Relaxed structures: F-43m InAs(110) on R-3 MgTiO3(10-14)

3 cells of InAs(110) on 2 of MgTiO3(10-14), with [1-1-2] along [20-2-1]; the film is strained by −0.4% and −4.3% in the plane and +1.9% along its normal. The learned potential PET-MAD placed the film on the substrate, for up to three pairs of terminations. DFT then relaxed up to 6 Å on each side of the interface, with the rest of the substrate held and the rest of the film rigid, and the same atoms of each slab alone.

The interface (33 As, 33 In, 28 Mg, 84 O and 28 Ti atoms), relaxed in r2SCAN+rVV10:
206
Lattice="0 7.4233 0 -10.0892 0 0 0 0 56" pbc="T T F"
O -8.579 0.132 6.776
O -3.534 0.132 6.776
O -5.856 1.174 7.426
O -0.811 1.174 7.426
O -9.465 4.9 7.451
O -4.421 4.9 7.451
Ti -9.931 6.671 7.752
Ti -4.887 6.671 7.752
Mg -10.001 2.909 7.895
Mg -4.956 2.909 7.895
Ti -7.486 0.723 8.074
Ti -2.441 0.723 8.074
Mg -7.674 4.56 8.338
Mg -2.629 4.56 8.338
O -8.159 2.525 8.449
O -3.114 2.525 8.449
O -6.701 6.304 8.39
O -1.656 6.304 8.39
O -9.086 7.198 9.274
O -4.042 7.198 9.274
O -6.032 3.638 9.418
O -0.987 3.638 9.418
O -6.852 0.958 10.15
O -1.808 0.958 10.15
O -8.406 4.57 10.221
O -3.361 4.57 10.221
Ti -7.547 2.631 10.46
Ti -2.502 2.631 10.46
Mg -7.547 6.423 10.467
Mg -2.502 6.423 10.467
Mg -10.078 0.454 10.911
Mg -5.033 0.454 10.911
Ti -5.044 4.191 10.914
Ti 0.001 4.191 10.914
O -9.237 2.289 11.178
O -4.193 2.289 11.178
O -5.742 5.884 11.238
O -0.697 5.884 11.238
O -6.574 3.225 11.95
O -1.529 3.225 11.95
O -8.551 7.025 12.131
O -3.506 7.025 12.131
O -5.886 0.549 12.879
O -0.842 0.549 12.879
O -9.393 4.377 12.866
O -4.348 4.377 12.866
Mg -5.045 2.377 13.182
Mg 0 2.377 13.182
Ti -5.045 6.082 13.19
Ti 0 6.082 13.19
Ti -7.567 0.181 13.612
Ti -2.522 0.181 13.612
Mg -7.567 3.886 13.62
Mg -2.522 3.886 13.62
O -8.264 1.886 13.936
O -3.219 1.886 13.936
O -6.725 5.715 13.923
O -1.681 5.715 13.923
O -9.105 6.661 14.671
O -4.061 6.661 14.671
O -6.029 3.03 14.839
O -0.984 3.03 14.839
O -6.87 0.382 15.574
O -1.826 0.382 15.574
O -8.409 3.977 15.587
O -3.364 3.977 15.587
Ti -7.567 2.087 15.898
Ti -2.522 2.087 15.898
Mg -7.567 5.805 15.89
Mg -2.522 5.805 15.89
Ti -5.045 3.61 16.32
Ti 0 3.61 16.32
Mg -5.045 7.314 16.328
Mg 0 7.314 16.328
O -9.247 1.719 16.631
O -4.203 1.719 16.631
O -5.741 5.314 16.644
O -0.697 5.314 16.644
O -6.583 2.666 17.379
O -1.538 2.666 17.379
O -8.551 6.458 17.547
O -3.506 6.458 17.547
O -9.393 3.81 18.283
O -4.348 3.81 18.283
O -5.886 7.405 18.295
O -0.842 7.405 18.295
Mg -5.045 1.81 18.598
Mg 0 1.81 18.598
Ti -5.045 5.515 18.607
Ti 0 5.515 18.607
Mg -7.567 3.319 19.036
Mg -2.522 3.319 19.036
Ti -7.567 7.038 19.028
Ti -2.522 7.038 19.028
O -6.725 5.147 19.339
O -1.681 5.147 19.339
O -8.264 1.319 19.352
O -3.219 1.319 19.352
O -9.105 6.083 20.073
O -4.064 6.095 20.078
O -6.031 2.461 20.287
O -0.988 2.463 20.268
O -8.414 3.403 21.016
O -3.368 3.408 21.038
O -6.86 7.248 20.981
O -1.833 7.233 20.982
Ti -7.548 1.515 21.337
Ti -2.524 1.508 21.307
Mg -7.551 5.233 21.283
Mg -2.541 5.245 21.327
Ti -10.083 3.045 21.748
Mg -0.02 6.704 21.722
Ti -5.051 3.063 21.767
Mg -5.041 6.748 21.761
O -9.241 1.114 22.017
O -4.2 1.159 22.038
O -5.734 4.759 22.035
O -0.724 4.724 22.087
O -1.508 2.051 22.791
O -6.622 2.095 22.853
O -8.562 5.915 22.887
O -3.493 5.892 22.992
O -9.419 3.182 23.712
O -4.445 3.228 23.737
O -5.908 6.853 23.737
O -0.888 6.791 23.765
Mg -9.97 1.14 23.915
Mg -5.038 1.21 24.011
Ti -5.097 5.016 24.049
Ti -0.078 4.926 24.081
Mg -2.626 2.775 24.261
Ti -7.694 6.399 24.392
Mg -7.633 2.835 24.531
Ti -2.611 6.592 24.515
O -3.136 0.851 24.66
O -6.753 4.656 24.719
O -8.25 0.741 24.917
O -1.59 4.305 24.939
O -9.124 5.623 25.358
O -4.079 5.557 25.452
As -5.49 1.294 26.826
As -8.698 3.4 27.04
As -1.755 6.639 27.139
In -8.016 0.965 27.349
In -1.048 4.178 27.294
In -4.341 6.45 27.428
In -4.66 2.401 29.09
As -2.067 2.604 29.196
In -7.98 4.584 29.242
As -5.4 4.903 29.245
As -8.741 7.084 29.44
In -1.174 0.176 29.452
As -5.326 1.22 31.38
In -7.901 1.093 31.476
As -8.777 3.552 31.5
In -1.288 3.684 31.462
In -4.654 6.11 31.458
As -2.063 6.182 31.465
In -4.617 2.386 33.644
As -2.03 2.407 33.645
In -7.98 4.86 33.644
As -5.393 4.881 33.645
In -1.254 7.335 33.644
As -8.756 7.356 33.645
In -7.98 1.149 35.838
As -5.393 1.17 35.838
As -8.756 3.644 35.838
In -1.254 3.623 35.838
In -4.617 6.098 35.838
As -2.03 6.119 35.838
In -4.617 2.386 38.031
As -2.03 2.407 38.032
In -7.98 4.86 38.031
As -5.393 4.881 38.032
In -1.254 7.335 38.031
As -8.756 7.356 38.032
In -7.98 1.149 40.225
As -5.393 1.17 40.225
As -8.756 3.644 40.225
In -1.254 3.623 40.225
In -4.617 6.098 40.225
As -2.03 6.119 40.225
In -4.617 2.386 42.418
As -2.03 2.407 42.419
In -7.98 4.86 42.418
As -5.393 4.881 42.419
In -1.254 7.335 42.418
As -8.756 7.356 42.419
In -7.971 1.176 44.571
As -5.377 1.203 44.637
As -8.74 3.677 44.637
In -1.245 3.651 44.571
In -4.608 6.125 44.571
As -2.014 6.152 44.637
As -2.023 2.402 46.758
As -5.386 4.877 46.758
As -8.749 7.351 46.758
In -4.611 2.375 46.892
In -7.974 4.849 46.892
In -1.248 7.324 46.892
In -7.734 1.533 48.511
In -1.008 4.008 48.511
In -4.371 6.482 48.511
As -5.267 1.366 49.265
As -8.63 3.84 49.265
As -1.904 6.315 49.265

The strained slab of F-43m InAs(110) alone (33 As and 33 In atoms), relaxed in r2SCAN+rVV10:
66
Lattice="0 7.4233 0 -10.0892 0 0 0 0 35.84" pbc="T T F"
As -5.266 1.387 6.681
As -8.629 3.861 6.681
As -1.902 6.336 6.681
In -7.728 1.555 7.436
In -1.001 4.03 7.436
In -4.364 6.504 7.436
In -4.614 2.399 9.042
In -7.977 4.874 9.042
In -1.251 7.348 9.043
As -2.022 2.43 9.2
As -5.385 4.904 9.201
As -8.748 7.379 9.201
As -5.371 1.237 11.309
As -8.734 3.711 11.309
As -2.008 6.185 11.309
In -7.966 1.208 11.378
In -1.24 3.683 11.378
In -4.603 6.157 11.378
In -4.613 2.417 13.532
As -2.025 2.438 13.532
In -7.976 4.891 13.532
As -5.388 4.912 13.532
As -8.751 7.386 13.532
In -1.25 7.366 13.532
In -7.976 1.179 15.725
As -5.388 1.2 15.726
As -8.751 3.675 15.726
In -1.25 3.654 15.725
In -4.613 6.128 15.725
As -2.025 6.149 15.726
In -4.613 2.417 17.919
As -2.025 2.438 17.919
In -7.976 4.891 17.919
As -5.388 4.912 17.919
As -8.751 7.386 17.919
In -1.25 7.366 17.919
In -7.976 1.179 20.112
As -5.388 1.2 20.113
As -8.751 3.675 20.113
In -1.25 3.654 20.112
In -4.613 6.128 20.112
As -2.025 6.149 20.113
In -4.613 2.417 22.305
As -2.025 2.438 22.306
In -7.976 4.891 22.305
As -5.388 4.912 22.306
As -8.751 7.386 22.306
In -1.25 7.366 22.305
In -7.967 1.207 24.458
As -5.372 1.233 24.524
As -8.736 3.708 24.524
In -1.24 3.681 24.458
In -4.604 6.156 24.458
As -2.01 6.182 24.524
As -2.018 2.433 26.645
As -5.381 4.907 26.645
As -8.744 7.381 26.645
In -4.606 2.405 26.779
In -7.969 4.88 26.779
In -1.243 7.354 26.779
In -7.729 1.564 28.398
In -1.003 4.038 28.398
In -4.366 6.513 28.398
As -5.263 1.396 29.152
As -8.626 3.871 29.152
As -1.899 6.345 29.152
